Relaxed structures from a DFT study of these cases:
- cleavage on the (110) plane of TiN (Fm-3m)
- the (110) surface of TiN (Fm-3m)

They can include metastable forms, forms that only their symmetry keeps from distorting, and reference structures, such as a clean host or a free molecule. Many lattices were held, and may come from another functional. Learned potentials proposed many of the starting structures, and made any amorphous part.

A slab (11 N and 11 Ti atoms), relaxed in r2SCAN with the first 6 atoms held:
22
Lattice="2.9921 0 0 0 4.2314 0 0 0 27.5" pbc="T T F"
Ti 0.001 0 12.234
N 0.001 2.116 12.234
N 1.497 0 13.73
Ti 1.497 2.116 13.73
Ti 0.001 0 15.226
N 0.001 2.116 15.226
N 2.991 2.116 6.292
Ti 2.99 0 6.427
Ti 1.494 2.116 7.642
N 1.495 0 7.724
Ti 0 0 9.231
N 0 2.116 9.257
N 1.496 0 10.735
Ti 1.497 2.116 10.751
N 1.497 0 16.725
Ti 1.497 2.116 16.71
Ti 0.002 0 18.23
N 0.002 2.116 18.204
N 1.499 0 19.737
Ti 1.5 2.116 19.818
Ti 0.003 0 21.033
N 0.003 2.116 21.168

A slab (22 N and 22 Ti atoms), relaxed in r2SCAN with the first 12 atoms held:
44
Lattice="0 4.2314 0 -5.9841 0 0 0 0 27.5" pbc="T T F"
Ti -2.992 0 12.234
Ti 0 0 12.234
N -2.992 2.116 12.234
N 0 2.116 12.234
N -4.488 0 13.73
N -1.496 0 13.73
Ti -4.488 2.116 13.73
Ti -1.496 2.116 13.73
Ti -2.992 0 15.226
Ti 0 0 15.226
N -2.992 2.116 15.226
N 0 2.116 15.226
N -2.992 2.116 6.292
N 0 2.116 6.292
Ti -2.992 0 6.427
Ti 0 0 6.427
Ti -4.488 2.116 7.641
Ti -1.496 2.116 7.641
N -4.488 0 7.724
N -1.496 0 7.724
Ti -2.992 0 9.23
Ti 0 0 9.23
N -2.992 2.116 9.257
N 0 2.116 9.257
N -4.488 0 10.736
N -1.496 0 10.736
Ti -4.488 2.116 10.751
Ti -1.496 2.116 10.751
N -4.488 0 16.725
N -1.496 0 16.725
Ti -4.488 2.116 16.709
Ti -1.496 2.116 16.709
Ti -2.992 0 18.23
Ti 0 0 18.23
N -2.992 2.116 18.204
N 0 2.116 18.204
N -4.488 0 19.737
N -1.496 0 19.737
Ti -4.488 2.116 19.819
Ti -1.496 2.116 19.819
Ti -2.992 0 21.033
Ti 0 0 21.033
N -2.992 2.116 21.168
N 0 2.116 21.168

A slab (22 N and 22 Ti atoms), relaxed in r2SCAN with the first 8 atoms held:
44
Lattice="0 4.2314 0 -5.9841 0 0 0 0 29" pbc="T T F"
N -4.489 0 13.73
N -1.497 0 13.73
Ti -4.489 2.116 13.73
Ti -1.497 2.116 13.73
Ti -2.993 0 15.226
Ti -0.001 0 15.226
N -2.993 2.116 15.226
N -0.001 2.116 15.226
N -2.991 2.116 6.303
Ti -2.992 0 6.493
N -4.459 0 7.719
N -1.524 0 7.72
Ti -4.404 2.116 7.807
Ti -1.579 2.116 7.803
Ti 0.001 0 9.104
N -2.991 2.116 9.243
N 0 2.116 9.218
Ti -2.994 0 9.331
N -4.514 0 10.729
N -1.472 0 10.732
Ti -4.496 2.116 10.728
Ti -1.484 2.116 10.719
Ti -5.981 0 12.223
N -2.991 2.116 12.223
N 0 2.116 12.223
Ti -2.993 0 12.257
N -4.489 0 16.734
N -1.499 0 16.733
Ti -4.492 2.116 16.734
Ti -1.496 2.116 16.699
Ti -5.977 0 18.229
Ti -3.005 0 18.238
N -5.959 2.116 18.228
N -3.018 2.116 18.225
Ti -1.495 2.116 19.626
N -4.489 0 19.738
N -1.498 0 19.714
Ti -4.49 2.116 19.853
Ti -2.91 0 21.154
Ti -0.085 0 21.15
N -2.965 2.116 21.237
N -0.03 2.116 21.238
Ti -1.497 2.116 22.464
N -1.499 0 22.654

A slab (22 N and 22 Ti atoms), relaxed in r2SCAN with the first 12 atoms held:
44
Lattice="2.9921 -4.2314 0 2.9921 4.2314 0 0 0 27.5" pbc="T T F"
N 2.992 -2.116 12.234
Ti 0 0 12.234
Ti 2.992 0 12.234
N 2.992 2.116 12.234
Ti 1.496 -2.116 13.73
N 1.496 0 13.73
N 4.488 0 13.73
Ti 1.496 2.116 13.73
N 2.992 -2.116 15.226
Ti 0 0 15.226
Ti 2.992 0 15.226
N 2.992 2.116 15.226
N 2.992 -2.116 6.292
N 2.992 2.116 6.292
Ti 0 0 6.427
Ti 2.992 0 6.427
Ti 1.496 -2.116 7.641
Ti 1.496 2.116 7.641
N 1.496 0 7.724
N 4.488 0 7.724
Ti 0 0 9.23
Ti 2.992 0 9.23
N 2.992 -2.116 9.257
N 2.992 2.116 9.257
N 1.496 0 10.736
N 4.488 0 10.736
Ti 1.496 -2.116 10.751
Ti 1.496 2.116 10.751
Ti 1.496 -2.116 16.709
N 1.496 0 16.725
N 4.488 0 16.725
Ti 1.496 2.116 16.709
N 2.992 -2.116 18.204
Ti 0 0 18.23
Ti 2.992 0 18.23
N 2.992 2.116 18.204
N 1.496 0 19.737
N 4.488 0 19.737
Ti 1.496 -2.116 19.819
Ti 1.496 2.116 19.819
Ti 0 0 21.033
Ti 2.992 0 21.033
N 2.992 -2.116 21.168
N 2.992 2.116 21.168

A slab (22 N and 22 Ti atoms), relaxed in r2SCAN with the first 8 atoms held:
44
Lattice="2.9921 -4.2314 0 2.9921 4.2314 0 0 0 29" pbc="T T F"
Ti 1.496 -2.116 13.73
N 1.496 0 13.73
N 4.488 0 13.73
Ti 1.496 2.116 13.73
N 2.992 -2.116 15.226
Ti 0 0 15.226
Ti 2.992 0 15.226
N 2.992 2.116 15.226
N 2.994 2.342 6.384
Ti 2.992 4.175 6.491
N 1.457 0.002 7.73
N 4.529 0 7.73
Ti 1.569 2.134 7.76
Ti 4.417 2.135 7.762
Ti 2.991 -0.024 9.148
N 2.992 -2.109 9.226
N 2.992 2.092 9.238
Ti 2.992 -4.202 9.323
Ti 1.498 -2.118 10.728
N 1.508 0 10.739
N 4.476 0 10.739
Ti 1.495 2.113 10.725
N 2.993 -2.118 12.224
Ti 2.993 0.007 12.215
N 2.991 2.121 12.229
Ti 2.991 4.224 12.256
Ti 4.489 -2.109 16.742
N 1.497 -0.003 16.732
N 4.487 0.005 16.727
Ti 4.487 2.108 16.701
N 3.004 -2.116 18.218
Ti 0.002 -0.002 18.229
Ti 2.991 -0.003 18.232
N 2.98 2.116 18.218
Ti 1.496 -2.086 19.634
N 1.496 0.007 19.731
N 4.488 -0.023 19.719
Ti 1.495 2.092 19.808
N 2.953 -2.114 21.226
Ti 3.065 0.018 21.197
Ti 5.913 0.019 21.194
N 3.033 2.116 21.227
Ti 4.488 2.06 22.466
N 4.49 0.226 22.572
